Relaxed crystal structures

PdAs2S4 (P-3m1), relaxed in r2SCAN+rVV10:
{"group": "P-3m1", "cell": {"a": 3.519, "c": 12.226}, "sites": [["Pd", "1a", 0, 0, 0], ["As", "2c", 0, 0, 0.2624], ["S", "2d", "1/3", "2/3", 0.1218], ["S", "2d", "1/3", "2/3", 0.6213]]}

PdAs2S4 (C2/c), relaxed in r2SCAN+rVV10:
{"group": "C2/c", "cell": {"a": 23.751, "b": 4.404, "c": 6.308, "beta": 97.63}, "sites": [["Pd", "4a", 0, 0, 0], ["As", "8f", 0.1359, 0.8302, 0.3852], ["S", "8f", 0.0645, 0.1844, 0.2813], ["S", "8f", 0.1914, 0.1328, 0.6185]]}

PdAs2S4 (P21/c), relaxed in r2SCAN+rVV10:
{"group": "P2_1/c", "cell": {"a": 11.245, "b": 4.407, "c": 6.281, "beta": 100.34}, "sites": [["Pd", "2a", 0, 0, 0], ["As", "4e", 0.2636, 0.0555, 0.3813], ["S", "4e", 0.106, 0.3733, 0.2241], ["S", "4e", 0.3749, 0.3893, 0.6128]]}

PdAs2S4 (P21/c), relaxed in r2SCAN+rVV10:
{"group": "P2_1/c", "cell": {"a": 5.976, "b": 4.176, "c": 12.051, "beta": 90.59}, "sites": [["Pd", "2a", 0, 0, 0], ["As", "4e", 0.2485, 0.4957, 0.2175], ["S", "4e", 0.3352, 0.8438, 0.0885], ["S", "4e", 0.9043, 0.3456, 0.1438]]}

PdAs2S4 (P21/c), relaxed in r2SCAN+rVV10:
{"group": "P2_1/c", "cell": {"a": 6.141, "b": 4.284, "c": 12.221, "beta": 85.95}, "sites": [["Pd", "2a", 0, 0, 0], ["As", "4e", 0.0659, 0.3801, 0.1407], ["S", "4e", 0.2944, 0.7084, 0.0599], ["S", "4e", 0.7765, 0.687, 0.2121]]}

PdP2S4 (P21/c), no spin, relaxed in r2SCAN+rVV10:
{"group": "P2_1/c", "cell": {"a": 6.281, "b": 4.113, "c": 11.78, "beta": 89.56}, "sites": [["Pd", "2a", 0, 0, 0], ["P", "4e", 0.0647, 0.371, 0.1442], ["S", "4e", 0.2839, 0.6725, 0.0728], ["S", "4e", 0.798, 0.6626, 0.208]]}

PdP2S4 (P21/c), no spin, relaxed in r2SCAN+rVV10:
{"group": "P2_1/c", "cell": {"a": 5.708, "b": 4.198, "c": 11.957, "beta": 88.18}, "sites": [["Pd", "2a", 0, 0, 0], ["P", "4e", 0.2399, 0.5009, 0.2127], ["S", "4e", 0.3345, 0.7992, 0.0848], ["S", "4e", 0.9022, 0.325, 0.1535]]}

PdAs2S4 (P3), relaxed in r2SCAN+rVV10:
{"group": "P3", "cell": {"a": 7.17, "c": 11.869}, "sites": [["Pd", "3d", 0.4973, -0.0015, 0], ["As", "1b", "1/3", "2/3", 0.2168], ["As", "1c", "2/3", "1/3", 0.7763], ["S", "3d", 0.1842, 0.3658, 0.1078], ["S", "3d", 0.8169, 0.6275, 0.8939], ["As", "3d", 0.1059, 0.3462, 0.4593], ["As", "1a", 0, 0, 0.7243], ["S", "3d", 0.1093, 0.3315, 0.6476], ["S", "3d", 0.8986, 0.6727, 0.4004]]}

PdAs2S4 (Pca21), relaxed in r2SCAN+rVV10:
{"group": "Pca2_1", "cell": {"a": 6.283, "b": 4.423, "c": 21.998}, "sites": [["Pd", "4a", 0.4054, 0.7497, 0], ["As", "4a", 0.7027, 0.8066, 0.1324], ["As", "4a", 0.1098, 0.6957, 0.8677], ["S", "4a", 0.5954, 0.1223, 0.0531], ["S", "4a", 0.2151, 0.3779, 0.9467], ["S", "4a", 0.8975, 0.1439, 0.1878], ["S", "4a", 0.913, 0.3647, 0.8116]]}

PdAs2S4 (P21/c), relaxed in r2SCAN+rVV10:
{"group": "P2_1/c", "cell": {"a": 11.129, "b": 4.427, "c": 6.285, "beta": 81.02}, "sites": [["Pd", "2a", 0, 0, 0], ["As", "4e", 0.2646, 0.0546, 0.2234], ["S", "4e", 0.1064, 0.3716, 0.161], ["S", "4e", 0.3761, 0.3883, 0.3888]]}

PdAs2S4 (C2/m), relaxed in r2SCAN+rVV10:
{"group": "C2/m", "cell": {"a": 12.428, "b": 3.37, "c": 8.023, "beta": 91.61}, "sites": [["Pd", "2a", 0, 0, 0], ["As", "4i", 0.7196, 0, 0.2618], ["S", "4i", 0.6286, 0, 1.0018], ["S", "4i", 0.1252, 0, 0.3858]]}

PdAs2S4 (R-3m), relaxed in r2SCAN+rVV10:
{"group": "R-3m", "cell": {"a": 7.229, "c": 31.695}, "sites": [["Pd", "9d", 0.5, 0, 0.5], ["As", "18h", 0.1524, 0.8476, 0.2719], ["S", "18h", 0.1637, 0.8363, 0.0457], ["S", "18h", 0.1663, 0.8337, 0.2006]]}
